Relaxed structures: F-43m InP(110) on P-4m2 AlInP2(100) [zincblende (110)]

1 cell of InP(110) on 1 of AlInP2(100), with [1-10] along [010]; the film is strained by −3.4% and −3.9% in the plane and +2.9% along its normal. The learned potential PET-MAD placed the film on the substrate, for up to three pairs of terminations. DFT then relaxed up to 6 Å on each side of the interface, with the rest of the substrate held and the rest of the film rigid, and the same atoms of each slab alone.

The strained slab of F-43m InP(110) alone (11 In and 11 P atoms), relaxed in r2SCAN+rVV10:
22
Lattice="3.9996 0 0 0 5.688 0 0 0 35.84" pbc="T T F"
P 1.979 3.967 6.943
In 3.979 5.258 7.631
In 1.98 2.845 9.25
P 3.98 1.338 9.395
P 1.981 4.145 11.464
In 3.981 5.652 11.528
P 3.982 1.335 13.638
In 1.981 2.833 13.638
P 1.982 4.179 15.781
In 3.981 5.677 15.78
P 3.982 1.335 17.923
In 1.981 2.833 17.922
P 1.982 4.179 20.065
In 3.981 5.677 20.064
P 3.982 1.335 22.207
In 1.981 2.833 22.206
In 3.984 5.651 24.31
P 1.985 4.148 24.372
P 3.987 1.33 26.445
In 1.987 2.83 26.572
In 3.98 5.258 28.203
P 1.982 3.971 28.882

The interface (5 Al, 16 In and 21 P atoms), relaxed in r2SCAN+rVV10:
42
Lattice="3.9996 0 0 0 5.688 0 0 0 56" pbc="T T F"
P 3.997 1.447 6.998
Al 1.998 2.474 7.673
In 0.002 0.021 9.123
P 2 4.163 9.291
P 0.001 1.526 11.21
Al 2.001 2.829 11.268
In 0 0 13.239
P 2 4.138 13.239
P 0 1.55 15.239
Al 2 2.844 15.239
In 0 0 17.239
P 2 4.138 17.239
P 0 1.55 19.239
Al 2 2.844 19.239
In 3.997 0.008 21.247
P 1.997 4.144 21.224
Al 1.992 2.842 23.204
P 3.991 1.561 23.252
P 1.989 4.169 25.155
In 3.988 5.687 25.242
In 1.984 2.842 27.322
P 3.983 1.341 27.377
P 1.98 4.179 29.473
In 3.981 5.677 29.502
P 3.977 1.34 31.631
In 1.977 2.836 31.614
P 1.975 4.177 33.758
In 3.973 5.675 33.758
P 3.974 1.333 35.9
In 1.973 2.831 35.9
P 1.975 4.177 38.042
In 3.973 5.675 38.042
P 3.974 1.333 40.184
In 1.973 2.831 40.184
P 1.975 4.177 42.327
In 3.973 5.675 42.326
In 1.976 2.805 44.43
P 3.977 1.301 44.492
P 1.98 4.172 46.565
In 3.979 5.671 46.692
In 1.973 2.412 48.322
P 3.975 1.125 49.002
